Relaxed structures: I41md NbAs(103) on F-43m ZnS(110)

3 cells of NbAs(103) on 4 of ZnS(110), with [33-1] along [1-1-1]; the film is strained by +3.7% and −2.9% in the plane and −0.7% along its normal. The learned potential PET-MAD placed the film on the substrate, for up to three pairs of terminations. DFT then relaxed up to 6 Å on each side of the interface, with the rest of the substrate held and the rest of the film rigid, and the same atoms of each slab alone.

The interface (30 As, 30 Nb, 40 S and 40 Zn atoms), relaxed in r2SCAN+rVV10:
140
Lattice="7.595 5.3705 0 -7.595 5.3705 0 0 0 44.8" pbc="T T F"
S -3.799 4.121 7.171
S -0.002 4.121 7.171
S 3.796 4.121 7.171
S -0.002 9.491 7.171
Zn -1.902 3.067 7.736
Zn 1.896 3.067 7.736
Zn -1.902 8.438 7.736
Zn 1.896 8.438 7.736
Zn -3.796 5.366 9.111
Zn 0.002 5.366 9.111
Zn 3.799 5.366 9.111
Zn 0.002 10.737 9.111
S -1.898 1.343 9.213
S 1.9 1.343 9.213
S -1.898 6.714 9.213
S 1.9 6.714 9.213
Zn -1.898 2.696 11.119
Zn 1.9 2.696 11.119
S -3.796 4.047 11.07
S 0.001 4.047 11.07
S 3.799 4.047 11.07
Zn -1.898 8.066 11.119
Zn 1.9 8.066 11.119
S 0.001 9.418 11.07
Zn 0 0 12.99
S -1.899 1.343 12.99
S 1.899 1.343 12.99
Zn -3.798 5.37 12.99
Zn 0 5.37 12.99
Zn 3.798 5.371 12.99
S -1.899 6.713 12.99
S 1.899 6.713 12.99
Zn -1.899 2.685 14.888
Zn 1.899 2.685 14.888
S -3.798 4.028 14.888
S 0 4.028 14.888
S 3.798 4.028 14.888
Zn -1.899 8.056 14.888
Zn 1.899 8.056 14.888
S 0 9.398 14.888
Zn 0 0 16.787
S -1.899 1.343 16.787
S 1.899 1.343 16.787
Zn -3.798 5.37 16.787
Zn 0 5.37 16.787
Zn 3.798 5.371 16.787
S -1.899 6.713 16.787
S 1.899 6.713 16.787
Zn -1.899 2.685 18.686
Zn 1.899 2.685 18.686
S -3.798 4.028 18.686
S 0 4.028 18.686
S 3.798 4.028 18.686
Zn -1.899 8.056 18.686
Zn 1.899 8.056 18.686
S 0 9.398 18.686
Zn 3.783 5.408 20.535
S 1.886 1.342 20.597
Zn -3.804 5.369 20.585
Zn -0.004 5.363 20.594
S -1.895 6.707 20.575
S 1.889 6.727 20.61
S 5.705 6.699 20.559
Zn 0.014 10.725 20.602
S 3.742 3.945 22.315
Zn -1.849 8.145 22.404
Zn -1.888 2.609 22.503
Zn 1.799 2.7 22.497
S -3.763 4.011 22.496
S -0.076 4.049 22.53
Zn 1.944 8.032 22.55
S 0.09 9.399 22.519
Zn -3.739 5.626 24.103
Zn 3.828 5.234 24.166
Zn -0.144 5.57 24.269
S 5.713 6.526 24.262
S 1.84 1.425 24.439
S 1.896 6.58 24.43
S -1.897 7.019 24.385
Zn 0.028 10.65 24.51
As 3.868 3.946 26.277
As -3.646 5.599 26.538
As 4.014 7.613 26.486
As -0.312 9.344 26.772
As -0.361 5.594 26.916
Nb 2.162 2.081 26.98
As -0.369 2.193 26.963
Nb 2.234 5.822 26.975
Nb -5.34 3.892 27.213
Nb -2.117 7.525 27.455
Nb 5.446 5.715 27.604
Nb -2.121 3.894 27.77
As 1.826 3.923 28.837
As -5.782 5.742 28.929
As 1.812 7.471 28.952
As 5.044 3.901 29.461
Nb 0.023 5.693 29.519
As -2.551 5.779 29.532
Nb 0.005 9.304 29.485
As -2.559 2.086 29.566
Nb 0.023 2.154 29.55
Nb -4.349 3.931 30.212
Nb 3.236 5.685 30.2
Nb -4.367 7.529 30.191
As -0.393 0.343 31.431
As -0.393 3.923 31.431
As -0.393 7.503 31.431
Nb -2.186 2.134 32.112
As 2.819 3.926 32.092
Nb 5.409 3.924 32.112
As -4.776 5.716 32.092
Nb -2.186 5.714 32.112
As 2.819 7.506 32.092
Nb 1.007 2.135 32.752
Nb 1.007 5.715 32.752
Nb 1.007 9.296 32.752
As -2.579 3.921 34.022
As 5.016 5.712 34.022
As -2.579 7.502 34.022
As 0.562 3.922 34.622
As -7.033 5.712 34.622
As 0.562 7.503 34.622
Nb 3.196 3.923 34.694
Nb -4.399 5.713 34.694
Nb 3.196 7.503 34.694
Nb -1.252 2.133 35.487
Nb -1.252 5.713 35.487
Nb -1.252 9.294 35.487
As 2.633 2.131 36.608
As -4.962 3.922 36.608
As 2.633 5.712 36.608
Nb 0.921 3.921 37.065
Nb -6.674 5.711 37.065
Nb 0.921 7.501 37.065
Nb 4.268 3.922 37.382
Nb -3.327 5.712 37.382
Nb 4.268 7.502 37.382
As -1.484 3.921 37.655
As 6.111 5.712 37.655
As -1.484 7.502 37.655

The strained slab of I41md NbAs(103) alone (30 As and 30 Nb atoms), relaxed in r2SCAN+rVV10:
60
Lattice="7.595 5.3705 0 -7.595 5.3705 0 0 0 25.6" pbc="T T F"
As 3.922 3.899 7.086
As -3.673 5.689 7.086
As 3.922 7.479 7.086
As -0.303 2.109 7.664
As -0.303 5.689 7.664
As -0.303 9.27 7.664
Nb 2.276 2.109 7.949
Nb -5.319 3.899 7.949
Nb 2.276 5.689 7.949
Nb -2.142 3.899 8.387
Nb 5.454 5.689 8.387
Nb -2.141 7.479 8.387
As 1.8 3.899 9.741
As -5.795 5.689 9.741
As 1.8 7.479 9.741
As -2.563 2.109 10.29
Nb 0 2.108 10.314
As 5.032 3.899 10.29
As -2.563 5.689 10.29
Nb 0 5.689 10.314
Nb 0 9.269 10.314
Nb -4.363 3.899 10.99
Nb 3.232 5.689 10.99
Nb -4.363 7.48 10.99
As -0.414 0.317 12.221
As -0.414 3.897 12.221
As -0.414 7.478 12.221
Nb -2.207 2.108 12.902
As 2.799 3.9 12.882
Nb 5.388 3.899 12.902
As -4.796 5.691 12.882
Nb -2.207 5.689 12.902
As 2.799 7.481 12.882
Nb 0.986 2.109 13.542
Nb 0.986 5.69 13.542
Nb 0.986 9.27 13.542
As -2.599 3.896 14.812
As 4.995 5.686 14.812
As -2.599 7.476 14.812
As 0.541 3.897 15.411
As -7.054 5.687 15.411
As 0.541 7.477 15.411
Nb 3.175 3.897 15.484
Nb -4.42 5.688 15.484
Nb 3.175 7.478 15.484
Nb -1.273 2.107 16.276
Nb -1.273 5.688 16.276
Nb -1.273 9.268 16.276
As 2.612 2.106 17.398
As -4.983 3.896 17.398
As 2.612 5.686 17.398
Nb 0.901 3.895 17.854
Nb -6.695 5.686 17.854
Nb 0.901 7.476 17.854
Nb 4.248 3.896 18.171
Nb -3.347 5.686 18.171
Nb 4.248 7.477 18.171
As -1.505 3.896 18.444
As 6.09 5.686 18.444
As -1.505 7.476 18.444
